Relaxed structures: In0.4375Ga0.5625As0.6875P0.3125/Al0.375Ga0.625As on GaAs(001)

Each layer is strained to the substrate's lattice, and an alloy is one quasirandom cell.

Bulk In0.4375Ga0.5625As0.6875P0.3125, strained in its (001) plane (11 As, 9 Ga, 7 In and 5 P atoms), relaxed in r2SCAN+rVV10:
32
Lattice="7.9917 0 0 0 7.9917 0 0 0 11.7787" pbc="T T T"
In 7.982 0.039 0.731
Ga 3.966 4.004 0.72
Ga 3.993 7.983 0.694
Ga 0.036 3.949 0.757
P 5.987 3.989 1.982
P 5.876 0.002 2.111
P 2.014 3.891 2.097
As 2.102 0.11 2.235
In 5.929 2.049 3.6
Ga 2.062 2.102 3.641
In 2.011 5.907 3.619
In 5.974 5.943 3.571
As 0.095 2.093 5.088
P 3.896 2.121 5.114
As 4.008 5.898 5.237
As 7.976 5.899 5.21
In 3.955 0.089 6.622
Ga 3.969 3.925 6.62
In 0.042 0.031 6.672
Ga 0.033 3.961 6.664
As 5.972 3.89 8.008
As 2.03 3.992 8.125
As 5.978 0.095 8.218
As 2.019 7.977 8.335
Ga 2.02 2.044 9.616
Ga 5.973 2.06 9.6
In 5.926 5.924 9.639
Ga 2.068 5.933 9.666
As 7.987 2.109 10.964
As 4.001 2.021 11.054
As 0.097 5.878 11.08
P 3.898 5.973 11.169

A superlattice of the two layers (9 Al, 39 As, 28 Ga, 11 In and 9 P atoms), relaxed in r2SCAN:
96
Lattice="7.9917 0 0 0 7.9917 0 0 0 34.6525" pbc="T T T"
Ga 4.018 0.019 0.711
In 7.974 0.031 0.722
Ga 0.024 3.964 0.694
Ga 3.99 3.977 0.695
P 2.01 3.907 2.047
P 6 3.982 1.967
P 5.889 0.016 2.129
As 2.101 0.107 2.217
Ga 2.058 2.114 3.608
In 5.947 2.06 3.611
In 2.014 5.906 3.6
In 5.975 5.938 3.559
As 0.111 2.097 5.086
P 3.891 2.128 5.093
As 4.007 5.897 5.222
As 7.981 5.898 5.196
In 3.953 0.093 6.607
Ga 3.967 3.927 6.608
In 0.048 0.029 6.665
Ga 0.038 3.967 6.655
As 5.974 3.893 7.994
As 2.032 3.994 8.114
As 5.978 0.097 8.209
As 2.022 7.976 8.331
Ga 2.02 2.049 9.607
Ga 5.975 2.066 9.59
In 5.929 5.922 9.631
Ga 2.068 5.927 9.661
As 4 2.031 11.043
As 7.988 2.121 10.959
As 0.1 5.863 11.081
P 3.898 5.958 11.162
Ga 3.991 7.98 12.437
In 7.984 0.04 12.484
Ga 3.965 3.999 12.516
Ga 0.037 3.943 12.56
P 5.87 0.002 13.843
P 5.982 3.986 13.787
P 2.018 3.879 13.917
As 2.107 0.115 13.979
In 5.964 5.973 15.337
In 5.917 2.014 15.37
Ga 2.072 2.061 15.448
In 2.011 5.936 15.386
As 0.072 2.002 16.867
P 3.918 2.027 16.934
As 4.002 5.975 17.015
As 7.97 5.993 16.971
Al 0.01 0.024 18.315
Ga 3.973 0.063 18.301
Ga 3.985 3.938 18.344
Ga 7.991 3.973 18.327
As 1.994 0.019 19.745
As 5.986 0.038 19.713
As 5.992 3.963 19.744
As 1.989 3.98 19.756
Ga 2.001 5.995 21.142
Ga 5.982 6 21.113
Al 1.991 1.997 21.18
Al 5.991 1.993 21.18
As 7.981 5.998 22.55
As 3.992 1.995 22.585
As 7.987 1.994 22.588
As 3.999 6 22.561
Ga 3.996 4.003 23.985
Al 7.987 4.004 23.977
Al 3.995 7.989 23.994
Al 7.987 7.984 23.985
As 1.993 4.001 25.396
As 5.995 3.999 25.4
As 1.992 7.986 25.395
As 5.995 7.987 25.399
Ga 1.995 1.997 26.813
Ga 5.995 1.997 26.814
Ga 1.996 5.994 26.815
Ga 5.995 5.993 26.817
As 3.996 1.989 28.227
As 7.99 1.993 28.24
As 0 5.996 28.234
As 3.995 6.002 28.22
Ga 0.001 4 29.647
Ga 3.996 4.003 29.616
Ga 4 7.984 29.654
Al 7.989 7.984 29.66
As 2.02 3.995 31.045
As 5.974 4.001 31.043
As 1.999 7.989 31.072
As 5.995 7.98 31.086
Al 2.025 2.006 32.469
Al 5.974 2.014 32.463
Ga 2.016 5.981 32.478
Ga 5.978 5.969 32.504
As 0.001 2.087 33.81
As 4.003 1.995 33.908
As 0.017 5.909 33.876
As 3.983 5.996 33.948
